Relaxed point defects in Er3Cu3AlSi2 (Cmc21)

Each is one defect in a periodic cell, named by the atoms that it adds and removes. Nearby atoms may have rearranged, and its site needn't be the most stable one. Unless it was free, the lattice is the bulk crystal's, which may come from another functional.

One Er vacancy (Al6Cu18Er17Si12), relaxed in r2SCAN:
53
Lattice="6.2904 3.6102 7.2143 -6.2904 3.6102 7.2143 0 -14.4407 -7.2143" pbc="T T T"
Al -0.024 -12.015 -5.633
Er -2.142 -10.764 -3.463
Er -0.084 -7.3 -3.532
Cu 0.01 -4.836 -1.591
Cu 2.091 -8.487 -1.549
Al -0.1 -9.781 -1.287
Cu -2.13 -8.43 -1.307
Er 0.079 -7.091 0.038
Er -0.087 -0.146 0.091
Cu -4.122 -9.684 1.438
Si -2.058 -8.477 1.438
Cu 0.044 -9.543 1.682
Si 2.155 -8.406 1.677
Si 2.102 -1.285 1.681
Si 4.241 -4.865 1.79
Si -4.249 -4.828 1.833
Al 0.046 -4.71 1.764
Cu -2.101 -6.063 1.875
Cu 2.145 -6.031 1.913
Si -2.064 -1.245 2.044
Cu 4.183 -9.628 2.146
Cu 0.022 -2.367 2.327
Er -4.143 -7.293 3.603
Er 0.047 -7.241 3.617
Er -2.219 -3.793 3.631
Er 0.172 0.164 3.586
Er 2.315 -3.721 3.667
Cu -2.115 -1.216 5.033
Al 0.017 -2.482 5.082
Si -4.238 -2.417 5.212
Si -2.067 1.191 5.196
Si -2.068 -6.074 5.362
Si 4.239 -2.361 5.39
Cu 2.149 -1.195 5.358
Si 2.143 1.199 5.406
Cu 4.195 2.379 5.497
Si 2.082 -6.031 5.585
Cu -0.009 -4.891 5.736
Cu 0.025 2.282 5.722
Cu -4.127 2.411 5.73
Er -2.167 -3.517 7.145
Er -4.007 -0.076 7.147
Er 2.099 -3.458 7.19
Er -0.004 -0.15 7.155
Er 4.075 0.024 7.283
Er 2.345 3.531 7.303
Al -0.119 2.488 8.577
Cu 0.006 -2.404 9.08
Cu -2.107 1.146 9.063
Cu 2.058 1.191 9.296
Er -2.146 3.644 10.653
Er 1.986 3.673 10.772
Al -0.011 4.764 12.635

One Cu vacancy (Al6Cu17Er18Si12), relaxed in r2SCAN:
53
Lattice="6.2904 3.6102 7.2143 -6.2904 3.6102 7.2143 0 -14.4407 -7.2143" pbc="T T T"
Al 0.024 -11.97 -5.603
Al 0.026 -9.695 -2.064
Cu -2.112 -8.425 -1.717
Cu 2.125 -8.419 -1.717
Cu -0.011 -4.86 -1.397
Er -2.207 -10.829 -0.064
Er 2.199 -10.792 -0.04
Er -0.001 -7.36 -0.028
Er -4.055 -7.164 -0.011
Er 4.107 -7.191 -0.025
Er -0.001 -0.079 -0.004
Al 0.022 -4.753 1.514
Si -2.045 -8.526 1.701
Si 2.073 -8.444 1.725
Si -4.283 -4.767 1.707
Si 4.204 -4.825 1.717
Si -2.074 -1.216 1.726
Si 2.059 -1.246 1.717
Cu -4.171 -9.643 1.918
Cu 4.186 -9.628 1.941
Cu 2.087 -6.032 1.872
Cu 0.019 -9.598 2.144
Cu -0.026 -2.395 2.122
Er -3.97 -7.164 3.503
Er 4.094 -7.233 3.563
Er -0.044 -7.131 3.593
Er -2.212 -3.686 3.567
Er 2.179 -3.653 3.574
Er 4.103 -0.051 3.567
Er -4.116 -0.041 3.567
Er 0.011 0.067 3.589
Al -0.005 -2.467 5.198
Si 2.059 -5.999 5.318
Si -4.231 -2.391 5.326
Si 4.223 -2.387 5.341
Si -2.071 1.222 5.275
Si 2.069 1.258 5.271
Si -2.048 -5.986 5.361
Cu -2.12 -1.209 5.46
Cu 2.109 -1.187 5.496
Cu -4.192 2.416 5.456
Cu 4.18 2.424 5.492
Cu 0.002 2.368 5.729
Cu 0.022 -4.843 5.762
Er -4.071 0.049 7.144
Er -0.032 -0.068 7.175
Er 4.064 0.054 7.167
Al -0.006 2.464 8.782
Cu -2.118 1.194 9.087
Cu 2.109 1.222 9.1
Cu -0.006 -2.36 9.345
Er -0.014 0.101 10.807
Al -0.009 4.753 12.414

One Al vacancy (Al5Cu18Er18Si12), relaxed in r2SCAN:
53
Lattice="6.2904 3.6102 7.2143 -6.2904 3.6102 7.2143 0 -14.4407 -7.2143" pbc="T T T"
Al 0 -9.667 -2.033
Cu -2.132 -8.406 -1.645
Cu 2.132 -8.406 -1.645
Cu 0 -4.853 -1.463
Er -2.18 -10.814 -0.033
Er 2.18 -10.814 -0.033
Er 0 -7.282 -0.024
Al 0 -4.761 1.629
Si -2.089 -8.416 1.668
Si 2.089 -8.416 1.668
Si -4.213 -4.855 1.679
Si 4.213 -4.855 1.679
Si -2.038 -1.228 1.696
Si 2.038 -1.228 1.696
Cu -2.127 -6.034 1.823
Cu 2.127 -6.034 1.823
Cu -4.116 -9.669 1.898
Cu 4.116 -9.669 1.898
Cu 0 -9.599 2.087
Cu 0 -2.36 2.209
Er -4.097 -7.246 3.598
Er 0 -7.193 3.567
Er 4.097 -7.246 3.598
Er -2.217 -3.648 3.574
Er 2.217 -3.648 3.574
Er -4.122 -0.034 3.573
Er 4.122 -0.034 3.573
Er 0 0.154 3.584
Al 0 -2.407 5.129
Si -2.067 -6.009 5.348
Si 2.067 -6.009 5.348
Si -4.211 -2.392 5.341
Si 4.211 -2.392 5.341
Si -2.081 1.22 5.309
Si 2.081 1.22 5.309
Cu 0 -4.844 5.366
Cu -2.124 -1.193 5.517
Cu 2.124 -1.193 5.517
Cu -4.185 2.414 5.534
Cu 4.185 2.414 5.534
Cu 0 2.365 5.731
Er 0 -7.21 7.205
Er -2.065 -3.624 7.182
Er 2.065 -3.624 7.182
Er 0 -0.094 7.194
Er -4.121 0.03 7.179
Er 4.121 0.03 7.179
Al 0 2.442 8.795
Cu -2.115 1.192 9.121
Cu 2.115 1.192 9.121
Cu 0 -2.312 9.477
Er 0 0.091 10.823
Al 0 4.769 12.447

One Si vacancy (Al6Cu18Er18Si11), relaxed in r2SCAN:
53
Lattice="6.2904 3.6102 7.2143 -6.2904 3.6102 7.2143 0 -14.4407 -7.2143" pbc="T T T"
Al 0.012 -11.985 -5.659
Al 0.007 -9.669 -2.065
Cu 2.118 -8.415 -1.755
Cu -2.125 -8.408 -1.685
Cu -0.003 -4.852 -1.457
Er -2.175 -10.802 -0.056
Er 2.188 -10.784 -0.046
Er 0.017 -7.313 -0.025
Er -4.111 -7.157 -0.029
Er 4.097 -7.191 -0.041
Er -0.006 -0.085 -0.026
Al 0.003 -4.744 1.573
Si -2.081 -8.457 1.68
Si 2.07 -8.439 1.724
Si 4.219 -4.816 1.689
Si -2.051 -1.226 1.699
Si 2.068 -1.221 1.695
Cu -4.172 -9.643 1.848
Cu 4.172 -9.63 1.92
Cu -2.039 -6.067 1.883
Cu 2.116 -6.029 1.921
Cu 0.006 -9.591 2.136
Cu 0.006 -2.364 2.157
Er -4.094 -7.28 3.571
Er 4.091 -7.259 3.585
Er 0.003 -7.145 3.597
Er -2.193 -3.64 3.561
Er 2.184 -3.648 3.564
Er -4.104 -0.029 3.577
Er 4.117 -0.027 3.552
Er -0.004 0.095 3.585
Al -0.003 -2.457 5.192
Si -2.071 -5.996 5.294
Si 2.067 -5.994 5.324
Si -4.223 -2.393 5.296
Si 4.208 -2.377 5.342
Si -2.065 1.214 5.322
Si 2.072 1.21 5.341
Cu 2.113 -1.195 5.405
Cu -2.113 -1.195 5.519
Cu -4.174 2.413 5.539
Cu 4.171 2.409 5.516
Cu 0.001 -4.855 5.765
Cu 0.003 2.362 5.762
Er 0.026 -0.101 7.212
Er -4.11 0.024 7.165
Er 4.099 0.026 7.182
Al -0.015 2.444 8.771
Cu -2.126 1.197 9.069
Cu 2.112 1.271 9.106
Cu -0.071 -2.414 9.453
Er -0.041 0.107 10.819
Al -0.001 4.763 12.418
